Relaxed structures: Pm-3m SrHg(100) on Pm-3n Nb3Au(100)

9 cells of SrHg(100) on 5 of Nb3Au(100), with [001] along [012]; the film is strained by −1.8% and −1.8% in the plane and +1.6% along its normal. The learned potential PET-MAD placed the film on the substrate, for up to three pairs of terminations. DFT then relaxed up to 6 Å on each side of the interface, with the rest of the substrate held and the rest of the film rigid, and the same atoms of each slab alone.

The interface (25 Au, 27 Hg, 75 Nb and 27 Sr atoms), relaxed in r2SCAN+rVV10:
154
Lattice="5.2034 10.4067 0 -10.4067 5.2034 0 0 0 35.84" pbc="T T F"
Au -2.601 2.583 6.505
Au -7.804 7.787 6.505
Au -2.601 7.787 6.505
Au 2.603 7.787 6.505
Au -2.601 12.99 6.505
Nb -9.168 5.186 6.622
Nb -6.447 5.188 6.627
Nb -3.965 5.186 6.622
Nb -1.243 5.188 6.627
Nb 1.238 5.186 6.622
Nb -6.447 10.392 6.627
Nb -3.965 10.39 6.622
Nb -1.243 10.392 6.627
Nb 1.238 10.39 6.622
Nb 3.96 10.392 6.627
Nb 0.001 2.594 7.644
Nb -5.202 7.797 7.644
Nb 0.001 7.797 7.644
Nb -5.202 13.001 7.644
Nb 0.001 13.001 7.644
Nb -7.809 3.907 9.05
Nb -2.605 3.907 9.05
Au -5.202 5.194 9.126
Au 0.001 5.194 9.126
Nb -7.806 6.502 9.058
Nb -2.602 6.502 9.058
Nb 2.601 6.502 9.058
Nb -7.809 9.11 9.05
Nb -2.605 9.11 9.05
Nb 2.598 9.11 9.05
Au -5.202 10.397 9.126
Au 0.001 10.397 9.126
Nb -2.602 11.705 9.058
Nb 2.601 11.705 9.058
Au -5.202 15.601 9.126
Nb -0.002 2.594 10.307
Nb -5.206 7.797 10.307
Nb -0.002 7.797 10.307
Nb -5.206 13.001 10.307
Nb -0.002 13.001 10.307
Au -2.602 2.602 11.658
Nb -9.106 5.203 11.658
Nb -6.504 5.203 11.658
Nb -3.902 5.203 11.658
Nb -1.301 5.203 11.658
Nb 1.301 5.203 11.658
Au -7.805 7.805 11.658
Au -2.602 7.805 11.658
Au 2.602 7.805 11.658
Nb -6.504 10.407 11.658
Nb -3.903 10.407 11.658
Nb -1.301 10.407 11.658
Nb 1.301 10.407 11.658
Nb 3.903 10.407 11.658
Au -2.602 13.008 11.658
Nb -5.204 2.603 12.902
Nb -0.002 2.597 12.919
Nb -5.21 7.814 12.926
Nb 0.004 7.799 12.926
Nb -5.203 13.014 12.918
Au -5.162 5.199 14.226
Au 0.053 5.204 14.211
Nb -7.789 6.494 14.238
Nb 2.585 9.117 14.235
Au -5.253 10.407 14.206
Au -0.041 10.413 14.224
Au -0.001 0.001 14.254
Nb -7.799 3.923 14.277
Nb -2.592 3.921 14.251
Nb -2.593 6.506 14.272
Nb 2.61 6.504 14.304
Nb -7.809 9.101 14.309
Nb -2.61 9.101 14.275
Nb -2.614 11.689 14.251
Nb 2.597 11.688 14.274
Nb -0.009 2.562 15.582
Nb -5.189 7.781 15.629
Nb -0.01 7.831 15.623
Nb -0.002 13.008 15.56
Nb -5.19 13.05 15.581
Nb -1.329 5.189 16.613
Nb -3.87 10.424 16.606
Nb -6.48 5.186 16.733
Nb 1.279 10.43 16.732
Au -2.641 2.655 16.803
Au -7.803 7.734 16.839
Au 2.6 7.884 16.832
Nb -6.5 10.442 16.83
Au -2.563 12.956 16.809
Nb -9.16 5.175 16.909
Nb -3.975 5.218 16.901
Nb 1.274 5.175 16.855
Au -2.598 7.803 16.933
Nb -1.225 10.394 16.907
Nb 3.958 10.436 16.91
Nb -5.204 2.602 18.113
Nb -0.133 2.65 18.09
Nb -0.009 7.265 18.124
Nb -5.176 8.415 18.13
Nb -5.077 12.957 18.09
Hg -2.816 1.52 19.378
Hg -1.731 5.015 19.447
Hg -5.31 5.938 19.351
Hg 2.991 6.665 19.354
Hg -8.204 8.951 19.369
Hg 0.108 9.734 19.367
Hg -3.41 10.658 19.435
Hg -2.376 14.123 19.372
Hg -10.396 5.211 19.598
Sr -2.591 7.834 20.936
Sr -7.776 6.202 21.405
Sr 2.594 9.44 21.4
Sr -4.214 4.152 21.549
Sr 0.782 6.011 21.501
Sr -5.967 9.649 21.489
Sr -0.729 2.611 21.603
Sr -0.96 11.514 21.571
Sr -4.448 13.037 21.611
Hg -1.785 5.307 23.421
Hg -5.084 6.935 23.37
Hg -0.096 8.724 23.373
Hg -3.398 10.343 23.421
Hg 0.009 0.021 23.471
Hg -6.965 3.598 23.515
Hg 3.41 6.924 23.535
Hg -8.587 8.731 23.53
Hg 1.79 12.065 23.513
Sr -0.855 2.625 25.476
Sr -4.324 4.36 25.476
Sr -7.793 6.094 25.476
Sr 0.879 6.094 25.476
Sr -2.59 7.829 25.476
Sr -6.058 9.563 25.476
Sr 2.614 9.563 25.476
Sr -0.855 11.298 25.476
Sr -4.324 13.032 25.476
Hg 0.012 0.024 27.531
Hg -3.457 1.759 27.531
Hg -6.926 3.493 27.531
Hg 1.746 3.493 27.531
Hg -1.723 5.228 27.531
Hg -5.192 6.962 27.531
Hg 3.481 6.962 27.531
Hg 0.012 8.697 27.531
Hg -3.457 10.431 27.531
Sr -0.855 2.623 29.428
Sr -4.324 4.357 29.428
Sr -7.793 6.092 29.428
Sr 0.879 6.092 29.428
Sr -2.59 7.826 29.428
Sr -6.059 9.56 29.428
Sr 2.614 9.56 29.428
Sr -0.855 11.295 29.428
Sr -4.324 13.029 29.428

The strained slab of Pm-3m SrHg(100) alone (27 Hg and 27 Sr atoms), relaxed in r2SCAN+rVV10:
54
Lattice="5.2034 10.4067 0 -10.4067 5.2034 0 0 0 23.04" pbc="T T F"
Hg 0.001 0.034 6.553
Hg -3.471 1.771 6.553
Hg -6.943 3.501 6.554
Hg 1.746 3.535 6.554
Hg -1.73 5.282 6.558
Hg -5.176 6.997 6.556
Hg 3.467 6.984 6.557
Hg 0.006 8.706 6.558
Hg -3.464 10.452 6.557
Sr -0.862 2.654 8.469
Sr -4.332 4.386 8.475
Sr -7.799 6.121 8.47
Sr 0.874 6.122 8.491
Sr -2.594 7.859 8.493
Sr -6.063 9.592 8.484
Sr 2.607 9.588 8.481
Sr -0.863 11.322 8.482
Sr -4.332 13.057 8.485
Hg 0.007 0.056 10.483
Hg -3.461 1.788 10.484
Hg -6.932 3.523 10.485
Hg 1.74 3.517 10.486
Hg -1.731 5.251 10.488
Hg -5.2 6.987 10.487
Hg 3.476 6.991 10.491
Hg 0.008 8.727 10.493
Hg -3.462 10.461 10.492
Sr -0.861 2.655 12.494
Sr -4.329 4.389 12.494
Sr -7.798 6.124 12.494
Sr 0.874 6.124 12.494
Sr -2.595 7.858 12.494
Sr -6.064 9.592 12.494
Sr 2.608 9.592 12.494
Sr -0.86 11.327 12.494
Sr -4.329 13.061 12.494
Hg 0.006 0.053 14.549
Hg -3.463 1.788 14.549
Hg -6.931 3.522 14.549
Hg 1.741 3.522 14.549
Hg -1.728 5.257 14.549
Hg -5.197 6.991 14.549
Hg 3.475 6.991 14.549
Hg 0.006 8.726 14.549
Hg -3.463 10.46 14.549
Sr -0.861 2.652 16.446
Sr -4.329 4.386 16.446
Sr -7.798 6.121 16.446
Sr 0.874 6.121 16.446
Sr -2.595 7.855 16.446
Sr -6.064 9.59 16.446
Sr 2.608 9.59 16.446
Sr -0.86 11.324 16.446
Sr -4.329 13.059 16.446

The interface (25 Au, 27 Hg, 75 Nb and 27 Sr atoms), relaxed in r2SCAN+rVV10:
154
Lattice="5.2034 10.4067 0 -10.4067 5.2034 0 0 0 38.4" pbc="T T F"
Nb -0.01 2.581 7.583
Nb -5.213 7.784 7.583
Nb -0.01 7.784 7.583
Nb -5.213 12.987 7.583
Nb -0.01 12.987 7.583
Au -5.196 5.185 8.62
Au 0.007 5.185 8.62
Au -5.196 10.388 8.62
Au 0.007 10.388 8.62
Au -5.196 15.592 8.62
Nb -2.601 1.326 8.804
Nb -2.597 3.86 8.798
Nb -7.804 6.529 8.804
Nb -2.601 6.529 8.804
Nb 2.603 6.529 8.804
Nb -7.8 9.064 8.798
Nb -2.597 9.064 8.798
Nb 2.606 9.064 8.798
Nb -2.601 11.732 8.804
Nb -2.597 14.267 8.798
Nb 0.004 2.588 10.007
Nb -5.2 7.791 10.007
Nb 0.004 7.791 10.007
Nb -5.2 12.995 10.007
Nb 0.004 12.995 10.007
Nb -9.104 5.195 11.289
Nb -6.503 5.197 11.286
Nb -3.901 5.195 11.289
Nb -1.299 5.197 11.286
Nb 1.302 5.195 11.289
Nb -6.503 10.4 11.286
Nb -3.901 10.398 11.289
Nb -1.299 10.4 11.286
Nb 1.302 10.398 11.289
Nb 3.904 10.4 11.286
Au -2.599 2.594 11.351
Au -7.802 7.797 11.351
Au -2.599 7.797 11.351
Au 2.605 7.797 11.351
Au -2.599 13.001 11.351
Nb -5.203 2.602 12.621
Nb 0 2.602 12.621
Nb -5.203 7.805 12.621
Nb 0 7.805 12.621
Nb -5.203 13.008 12.621
Au 0 0 13.922
Nb -2.602 1.301 13.922
Nb -7.805 3.903 13.922
Nb -2.602 3.903 13.922
Au -5.203 5.203 13.922
Au 0 5.203 13.922
Nb -7.805 6.504 13.922
Nb -2.602 6.504 13.922
Nb 2.602 6.504 13.922
Nb -7.805 9.106 13.922
Nb -2.602 9.106 13.922
Nb 2.602 9.106 13.922
Au -5.203 10.407 13.922
Au 0 10.407 13.922
Nb -2.602 11.708 13.922
Nb -5.184 2.613 15.205
Nb 0.012 2.602 15.205
Nb -5.224 7.811 15.205
Nb -0.004 7.803 15.235
Nb -5.193 13.006 15.239
Nb -6.565 10.382 16.402
Au -2.584 2.595 16.47
Nb -9.098 5.2 16.492
Nb -6.506 5.241 16.534
Nb -3.885 5.185 16.549
Au -7.82 7.81 16.513
Au -2.609 7.821 16.458
Au 2.602 7.848 16.451
Nb -3.898 10.421 16.497
Nb -1.313 10.393 16.549
Au -2.583 12.959 16.459
Nb -1.321 5.218 16.555
Nb 1.267 5.207 16.562
Nb 1.303 10.422 16.554
Nb 3.894 10.414 16.578
Nb -5.148 2.599 17.843
Nb -0.02 2.616 17.817
Nb -5.178 7.736 17.798
Nb 0.005 7.85 17.9
Nb -5.179 13.051 17.881
Nb -7.61 3.932 18.824
Nb 2.609 6.484 18.825
Au -5.376 10.388 18.895
Nb -2.587 3.87 19.031
Nb -2.633 6.584 18.993
Nb -2.738 9.169 18.985
Nb -2.559 1.319 19.065
Au -10.306 5.163 19.102
Nb -7.866 6.559 19.088
Nb -7.91 9.047 19.092
Nb 2.59 9.108 19.06
Au -0.052 10.427 19.134
Nb -2.684 11.749 19.103
Au -5.18 5.181 19.191
Au -0.035 5.309 19.159
Hg 0.066 2.917 20.716
Hg -5.709 7.633 20.676
Hg 0.281 12.749 20.773
Hg -0.929 8.249 20.915
Hg -3.501 13.844 21.27
Hg 1.856 7.16 21.353
Hg 3.737 10.439 21.444
Hg -4.437 10.553 21.4
Hg -3.209 5.308 21.466
Sr -5.953 4.67 22.724
Sr -7.425 9.508 22.766
Sr -0.483 5.814 22.901
Sr 1.082 9.789 22.923
Sr -2.384 2.657 23.005
Sr -9.206 6.192 22.963
Sr -2.047 11.505 22.979
Sr -5.894 12.984 23.04
Sr -3.679 7.998 23.091
Hg -3.242 5.255 24.884
Hg 1.95 6.998 24.869
Hg -6.553 7.088 24.933
Hg -4.861 10.492 24.899
Hg 3.824 10.496 24.888
Hg -3.181 13.969 24.904
Hg 0.371 3.498 24.972
Hg -1.28 8.795 25.017
Hg 0.334 12.343 25.005
Sr -2.266 2.703 26.94
Sr -5.735 4.438 26.94
Sr -9.204 6.172 26.94
Sr -0.531 6.172 26.94
Sr -4 7.907 26.94
Sr -7.469 9.641 26.94
Sr 1.203 9.641 26.94
Sr -2.266 11.376 26.94
Sr -5.735 13.11 26.94
Hg 0.335 3.571 28.995
Hg -3.134 5.306 28.995
Hg -6.602 7.04 28.995
Hg 2.07 7.04 28.995
Hg -1.399 8.774 28.995
Hg -4.868 10.509 28.995
Hg 3.804 10.509 28.995
Hg 0.335 12.243 28.995
Hg -3.134 13.978 28.995
Sr -2.266 2.701 30.891
Sr -5.735 4.435 30.891
Sr -9.204 6.17 30.891
Sr -0.531 6.17 30.891
Sr -4 7.904 30.891
Sr -7.469 9.638 30.891
Sr 1.203 9.638 30.891
Sr -2.266 11.373 30.891
Sr -5.735 13.107 30.891

The interface (25 Au, 27 Hg, 75 Nb and 27 Sr atoms), relaxed in r2SCAN+rVV10:
154
Lattice="5.2034 10.4067 0 -10.4067 5.2034 0 0 0 38.4" pbc="T T F"
Nb -0.01 2.581 7.1
Nb -5.213 7.784 7.1
Nb -0.01 7.784 7.1
Nb -5.213 12.987 7.1
Nb -0.01 12.987 7.1
Au -5.196 5.185 8.136
Au 0.007 5.185 8.136
Au -5.196 10.388 8.136
Au 0.007 10.388 8.136
Au -5.196 15.592 8.136
Nb -2.601 1.326 8.32
Nb -2.597 3.86 8.314
Nb -7.804 6.529 8.32
Nb -2.601 6.529 8.32
Nb 2.603 6.529 8.32
Nb -7.8 9.064 8.314
Nb -2.597 9.064 8.314
Nb 2.606 9.064 8.314
Nb -2.601 11.732 8.32
Nb -2.597 14.267 8.314
Nb 0.004 2.588 9.524
Nb -5.2 7.791 9.524
Nb 0.004 7.791 9.524
Nb -5.2 12.995 9.524
Nb 0.004 12.995 9.524
Nb -9.104 5.195 10.805
Nb -6.503 5.197 10.803
Nb -3.901 5.195 10.805
Nb -1.299 5.197 10.803
Nb 1.302 5.195 10.805
Nb -6.503 10.4 10.803
Nb -3.901 10.398 10.805
Nb -1.299 10.4 10.803
Nb 1.302 10.398 10.805
Nb 3.904 10.4 10.803
Au -2.599 2.594 10.868
Au -7.802 7.797 10.868
Au -2.599 7.797 10.868
Au 2.605 7.797 10.868
Au -2.599 13.001 10.868
Nb -5.203 2.602 12.138
Nb 0 2.602 12.138
Nb -5.203 7.805 12.138
Nb 0 7.805 12.138
Nb -5.203 13.008 12.138
Au 0 0 13.439
Nb -2.602 1.301 13.439
Nb -7.805 3.903 13.439
Nb -2.602 3.903 13.439
Au -5.203 5.203 13.439
Au 0 5.203 13.439
Nb -7.805 6.504 13.439
Nb -2.602 6.504 13.439
Nb 2.602 6.504 13.439
Nb -7.805 9.106 13.439
Nb -2.602 9.106 13.439
Nb 2.602 9.106 13.439
Au -5.203 10.407 13.439
Au 0 10.407 13.439
Nb -2.602 11.708 13.439
Nb -0.003 2.594 14.736
Nb -5.203 7.805 14.74
Nb 0.005 7.812 14.735
Nb -5.208 13.015 14.734
Nb 0.006 13.001 14.734
Au -2.607 2.612 15.968
Nb -9.074 5.205 15.986
Au -7.808 7.78 15.971
Au -2.599 7.828 15.97
Au 2.61 7.794 15.969
Nb -1.332 10.403 15.986
Nb 1.313 10.406 16.02
Nb 3.891 10.406 16.021
Au -2.601 13.008 15.957
Nb -6.483 5.203 16.115
Nb -3.888 5.224 16.064
Nb -1.3 5.205 16.075
Nb 1.301 5.199 16.074
Nb -6.518 10.384 16.064
Nb -3.923 10.406 16.115
Nb -5.204 2.684 17.416
Nb 0.014 2.65 17.437
Nb -5.203 7.801 17.449
Nb -0.014 7.751 17.435
Nb -5.2 12.919 17.415
Nb -2.537 1.31 18.416
Nb -2.623 6.525 18.435
Nb -7.777 9.082 18.433
Nb 2.538 9.092 18.42
Nb -2.603 11.723 18.443
Nb -2.596 14.292 18.441
Nb -2.556 3.858 18.483
Nb -7.793 6.517 18.512
Nb 2.549 6.546 18.483
Nb -2.618 9.091 18.51
Au -0.039 10.473 18.579
Au -5.165 15.535 18.579
Au -5.16 5.19 18.863
Au 0 5.2 18.868
Au -5.247 10.414 18.864
Sr 0.663 12.668 20.906
Sr -5.866 13.325 20.902
Sr -0.221 1.826 20.969
Sr -5.206 7.795 20.969
Sr 0.214 8.556 20.965
Sr -7.246 4.59 21.607
Sr 1.97 4.814 21.555
Sr -1.979 5.568 21.558
Sr -3.165 10.993 21.608
Hg 2.599 10.391 22.855
Hg -7.899 7.211 23.304
Hg -2.518 8.372 23.308
Hg -4.524 5.099 23.458
Hg -5.89 10.477 23.456
Hg -0.671 3.561 23.682
Hg 0.658 6.816 23.68
Hg -0.997 12.299 23.651
Hg -4.214 13.686 23.651
Sr -3.43 2.526 25.244
Sr 3.421 7.847 25.242
Sr -0.012 0.814 25.263
Sr -5.209 7.788 25.273
Sr 0.002 9.559 25.264
Sr -6.967 4.386 25.505
Sr 1.808 4.353 25.501
Sr -1.819 6.021 25.502
Sr -3.45 11.19 25.505
Hg -0.873 3.451 27.398
Hg -4.342 5.185 27.398
Hg -7.811 6.919 27.398
Hg 0.861 6.919 27.398
Hg -2.608 8.654 27.398
Hg -6.077 10.388 27.398
Hg 2.596 10.388 27.398
Hg -0.873 12.123 27.398
Hg -4.342 13.857 27.398
Sr -0.011 0.84 29.369
Sr -3.48 2.574 29.369
Sr -6.949 4.309 29.369
Sr 1.724 4.309 29.369
Sr -1.745 6.043 29.369
Sr -5.214 7.778 29.369
Sr 3.458 7.778 29.369
Sr -0.011 9.512 29.369
Sr -3.48 11.247 29.369
Hg -0.877 3.439 31.317
Hg -4.346 5.174 31.317
Hg -7.815 6.908 31.317
Hg 0.857 6.908 31.317
Hg -2.612 8.643 31.317
Hg -6.081 10.377 31.317
Hg 2.591 10.377 31.317
Hg -0.877 12.112 31.317
Hg -4.346 13.846 31.317

The strained slab of Pm-3m SrHg(100) alone (27 Hg and 27 Sr atoms), relaxed in r2SCAN+rVV10:
54
Lattice="5.2034 10.4067 0 -10.4067 5.2034 0 0 0 23.04" pbc="T T F"
Sr -0.009 0.842 6.589
Sr -3.478 2.577 6.589
Sr -6.947 4.311 6.589
Sr 1.725 4.311 6.589
Sr -1.744 6.046 6.589
Sr -5.212 7.78 6.589
Sr 3.46 7.78 6.589
Sr -0.009 9.514 6.589
Sr -3.478 11.249 6.589
Hg -0.877 3.447 8.485
Hg -4.346 5.181 8.485
Hg -7.815 6.916 8.485
Hg 0.858 6.916 8.485
Hg -2.611 8.65 8.485
Hg -6.08 10.385 8.485
Hg 2.592 10.385 8.485
Hg -0.877 12.119 8.485
Hg -4.346 13.854 8.485
Sr -0.01 0.844 10.536
Sr -3.479 2.578 10.536
Sr -6.948 4.313 10.536
Sr 1.725 4.313 10.536
Sr -1.744 6.047 10.536
Sr -5.213 7.782 10.536
Sr 3.459 7.782 10.536
Sr -0.01 9.516 10.536
Sr -3.479 11.251 10.536
Hg -0.879 3.447 12.533
Hg -4.348 5.181 12.533
Hg -7.817 6.916 12.533
Hg 0.855 6.916 12.533
Hg -2.613 8.65 12.533
Hg -6.082 10.385 12.533
Hg 2.59 10.385 12.533
Hg -0.879 12.119 12.533
Hg -4.348 13.854 12.533
Sr -0.017 0.836 14.504
Sr -3.486 2.571 14.504
Sr -6.954 4.305 14.504
Sr 1.718 4.305 14.504
Sr -1.751 6.04 14.504
Sr -5.22 7.774 14.504
Sr 3.452 7.774 14.504
Sr -0.017 9.509 14.504
Sr -3.485 11.243 14.504
Hg -0.883 3.436 16.451
Hg -4.352 5.17 16.451
Hg -7.821 6.905 16.451
Hg 0.851 6.905 16.451
Hg -2.618 8.639 16.451
Hg -6.087 10.374 16.451
Hg 2.586 10.374 16.451
Hg -0.883 12.108 16.451
Hg -4.352 13.843 16.451
